Relaxed structures: Pm-3n Nb3Pt(111) on Fm-3m CdF2(111)

1 cell of Nb3Pt(111) on 4 of CdF2(111), with [1-10] along [10-1]; the film is strained by +4.2% and +4.2% in the plane and −4.5% along its normal. The learned potential PET-MAD placed the film on the substrate, for up to three pairs of terminations. DFT then relaxed up to 6 Å on each side of the interface, with the rest of the substrate held and the rest of the film rigid, and the same atoms of each slab alone.

The interface (24 Cd, 48 F, 24 Nb and 8 Pt atoms), relaxed in r2SCAN+rVV10:
104
Lattice="7.6063 0 0 -3.8031 6.5872 0 0 0 43.2" pbc="T T F"
F 0.002 0.004 7.232
F 3.805 0.004 7.232
F -1.9 3.297 7.232
F 1.903 3.297 7.232
Cd 1.905 1.1 8.01
Cd 5.708 1.1 8.01
Cd 0.004 4.394 8.01
Cd 3.807 4.394 8.01
F 0.002 2.197 8.806
F 3.805 2.197 8.806
F -1.899 5.491 8.806
F 1.904 5.491 8.806
F 1.903 1.099 10.349
F 5.706 1.099 10.349
F 0.001 4.393 10.349
F 3.804 4.393 10.349
Cd 0.001 2.196 11.112
Cd 3.804 2.196 11.112
Cd -1.901 5.489 11.112
Cd 1.902 5.489 11.112
F 0 0 11.894
F 3.803 0 11.894
F -1.902 3.293 11.894
F 1.901 3.293 11.894
F 0 2.196 13.433
F 3.803 2.196 13.433
F -1.902 5.489 13.433
F 1.902 5.489 13.433
Cd 0 0 14.21
Cd 3.803 0 14.21
Cd -1.902 3.294 14.21
Cd 1.902 3.294 14.21
F 1.902 1.098 14.986
F 5.705 1.098 14.986
F 0 4.391 14.986
F 3.803 4.391 14.986
F 0 0 16.539
F 3.803 0 16.539
F -1.902 3.294 16.539
F 1.902 3.294 16.539
Cd 1.902 1.098 17.315
Cd 5.705 1.098 17.315
Cd 0 4.391 17.315
Cd 3.803 4.391 17.315
F 0 2.196 18.091
F 3.803 2.196 18.091
F -1.902 5.489 18.091
F 1.902 5.489 18.091
F 5.73 1.198 19.601
F 3.795 4.336 19.608
F 1.974 1.022 19.718
F -0.064 4.446 19.758
Cd 0.041 2.208 20.43
Cd 3.779 2.173 20.439
Cd -1.991 5.384 20.353
Cd 1.867 5.478 20.377
F 3.707 6.497 21.09
F 1.917 3.341 21.155
F 5.494 3.285 21.49
F 4.769 0.478 21.809
F -1.474 6.327 22.277
F 0.076 2.012 22.753
Cd -3.425 6.445 23.222
Cd 5.493 2.324 23.574
F 3.035 2.326 23.741
F 2.257 5.252 23.7
F -0.804 4.363 23.825
Cd 0.238 6.404 23.845
Cd 0.988 3.106 24.517
F 4.426 4.595 24.525
F 1.756 0.452 25.005
F 6.968 0.598 25.224
Nb 3.396 1.948 25.807
Nb -1.549 4.273 25.896
Nb 2.83 5.15 25.921
Pt 0.348 6.058 26.627
Nb 6.05 1.774 26.83
Nb 1.182 0.011 27.131
Nb 1.299 3.267 27.312
Pt 4.135 3.755 27.882
Nb 3.124 1.089 28.62
Nb -0.682 4.369 28.622
Nb 2.294 6.075 28.589
Pt 0.271 1.659 29.303
Nb 5.085 2.158 29.988
Nb 2.215 3.839 30.018
Nb -2.562 5.506 29.976
Pt 0.297 6.027 30.737
Nb 2.197 1.657 31.422
Nb -0.67 3.276 31.427
Nb 3.158 6.566 31.428
Pt 4.1 3.832 32.162
Nb 5.026 1.125 32.867
Nb 1.292 4.375 32.864
Nb -1.635 5.998 32.868
Pt 0.292 1.64 33.49
Nb 3.034 2.197 34.267
Nb -1.562 3.732 34.269
Nb 3.213 5.57 34.275
Pt 0.299 6.022 34.903
Nb 1.469 0.013 35.489
Nb 5.903 1.445 35.487
Nb 1.115 3.462 35.491
Pt 4.098 3.821 36.02

The strained slab of Pm-3n Nb3Pt(111) alone (24 Nb and 8 Pt atoms), relaxed in r2SCAN+rVV10:
32
Lattice="7.6063 0 0 -3.8031 6.5872 0 0 0 23.04" pbc="T T F"
Nb 3.531 2.05 6.503
Nb -1.674 4.251 6.505
Nb 2.828 5.225 6.504
Pt 0.293 6.038 6.957
Nb 5.998 1.736 7.633
Nb 1.316 3.245 7.635
Nb -2.641 6.544 7.631
Pt 4.094 3.841 8.484
Nb 3.123 1.122 9.063
Nb -0.674 4.36 9.062
Nb 2.226 6.043 9.062
Pt 0.291 1.646 9.811
Nb 5.085 2.177 10.481
Nb 2.162 3.819 10.479
Nb -2.568 5.529 10.483
Pt 0.293 6.035 11.232
Nb 2.193 1.665 11.916
Nb -0.674 3.285 11.921
Nb 3.155 6.574 11.922
Pt 4.096 3.841 12.656
Nb 5.022 1.134 13.361
Nb 1.289 4.383 13.359
Nb -1.639 6.007 13.362
Pt 0.289 1.648 13.984
Nb 3.03 2.205 14.762
Nb -1.565 3.74 14.764
Nb 3.21 5.578 14.769
Pt 0.295 6.03 15.397
Nb 1.466 0.022 15.984
Nb 5.899 1.454 15.981
Nb 1.112 3.47 15.986
Pt 4.094 3.83 16.514

The interface (24 Cd, 48 F, 24 Nb and 8 Pt atoms), relaxed in r2SCAN+rVV10:
104
Lattice="7.6063 0 0 -3.8031 6.5872 0 0 0 43.2" pbc="T T F"
F 0.002 0.004 7.267
F 3.805 0.004 7.267
F -1.9 3.297 7.267
F 1.903 3.297 7.267
Cd 1.905 1.1 8.045
Cd 5.708 1.1 8.045
Cd 0.004 4.394 8.045
Cd 3.807 4.394 8.045
F 0.002 2.197 8.841
F 3.805 2.197 8.841
F -1.899 5.491 8.841
F 1.904 5.491 8.841
F 1.903 1.099 10.384
F 5.706 1.099 10.384
F 0.001 4.393 10.384
F 3.804 4.393 10.384
Cd 0.001 2.196 11.147
Cd 3.804 2.196 11.147
Cd -1.901 5.489 11.147
Cd 1.902 5.489 11.147
F 0 0 11.929
F 3.803 0 11.929
F -1.902 3.293 11.929
F 1.901 3.293 11.929
F 0 2.196 13.468
F 3.803 2.196 13.468
F -1.902 5.489 13.468
F 1.902 5.489 13.468
Cd 0 0 14.245
Cd 3.803 0 14.245
Cd -1.902 3.294 14.245
Cd 1.902 3.294 14.245
F 1.902 1.098 15.021
F 5.705 1.098 15.021
F 0 4.391 15.021
F 3.803 4.391 15.021
F 0 0 16.574
F 3.803 0 16.574
F -1.902 3.294 16.574
F 1.902 3.294 16.574
Cd 1.902 1.098 17.35
Cd 5.705 1.098 17.35
Cd 0 4.391 17.35
Cd 3.803 4.391 17.35
F 0 2.196 18.126
F 3.803 2.196 18.126
F -1.902 5.489 18.126
F 1.902 5.489 18.126
F 1.965 1.094 19.678
F 5.636 1.091 19.679
F -0.001 4.442 19.658
F 3.802 4.354 19.686
Cd 0.003 2.199 20.398
Cd -1.894 5.485 20.41
Cd 1.886 5.488 20.414
Cd 3.801 2.208 20.561
F -0.004 0.016 21.076
F -1.83 3.279 21.227
F 1.834 3.284 21.232
F 3.793 0.02 21.44
F 0 2.096 22.724
F -2.039 5.447 22.676
F 2.023 5.449 22.683
F 3.808 2.52 22.863
Cd 3.796 6.574 23.374
Cd -1.733 3.292 23.606
Cd 1.786 3.393 23.619
Cd -0.071 6.054 23.682
F 5.762 0.795 24.47
F 1.704 1.012 24.481
F 3.934 4.667 24.61
F 3.806 2.13 25.342
Pt 0.005 4.221 25.751
Nb 5.02 0.661 26.416
Nb 1.93 1.8 26.412
Nb 4.495 3.89 26.439
Pt 3.818 6.5 27.195
Nb -0.988 2.67 27.703
Nb 1.903 4.229 27.693
Nb -0.866 5.961 27.666
Pt 3.81 2.092 28.512
Nb 0.987 1.587 29.161
Nb 4.816 4.804 29.155
Nb 1.872 6.472 29.154
Pt 0.024 4.295 29.841
Nb 2.86 0.427 30.57
Nb 5.738 2.093 30.571
Nb 2.864 3.759 30.571
Pt 3.817 6.483 31.298
Nb 0.995 2.64 31.982
Nb -1.91 4.27 31.987
Nb 0.957 5.967 31.989
Pt 3.816 2.091 32.748
Nb 6.632 1.554 33.44
Nb 2.883 4.798 33.438
Nb -1.87 6.518 33.437
Pt 0.02 4.292 33.976
Nb 4.665 0.399 34.873
Nb 1.918 2.205 34.868
Nb 4.869 3.68 34.87
Pt 3.815 6.484 35.5
Nb -0.662 2.484 35.998
Nb 1.913 4.615 35.996
Nb -1.206 5.776 35.992

The strained slab of Pm-3n Nb3Pt(111) alone (24 Nb and 8 Pt atoms), relaxed in r2SCAN+rVV10:
32
Lattice="7.6063 0 0 -3.8031 6.5872 0 0 0 23.04" pbc="T T F"
Pt 0.005 4.3 6.484
Nb 4.973 0.601 7.009
Nb 1.924 1.849 7.007
Nb 4.531 3.87 7.012
Pt 3.807 6.499 7.571
Nb -1.051 2.651 8.227
Nb 1.966 4.208 8.224
Nb -0.893 6.046 8.224
Pt 3.813 2.105 9.037
Nb 0.966 1.581 9.644
Nb 4.785 4.83 9.642
Nb 1.883 6.484 9.645
Pt 0.01 4.299 10.37
Nb 2.861 0.442 11.092
Nb 5.723 2.107 11.091
Nb 2.85 3.759 11.089
Pt 3.812 6.492 11.818
Nb 0.989 2.648 12.502
Nb -1.916 4.278 12.507
Nb 0.951 5.975 12.509
Pt 3.811 2.099 13.268
Nb 6.626 1.562 13.96
Nb 2.877 4.806 13.958
Nb -1.876 6.526 13.957
Pt 0.014 4.301 14.496
Nb 4.659 0.407 15.393
Nb 1.912 2.213 15.387
Nb 4.863 3.688 15.39
Pt 3.809 6.492 16.02
Nb -0.668 2.492 16.518
Nb 1.907 4.624 16.516
Nb -1.212 5.784 16.512
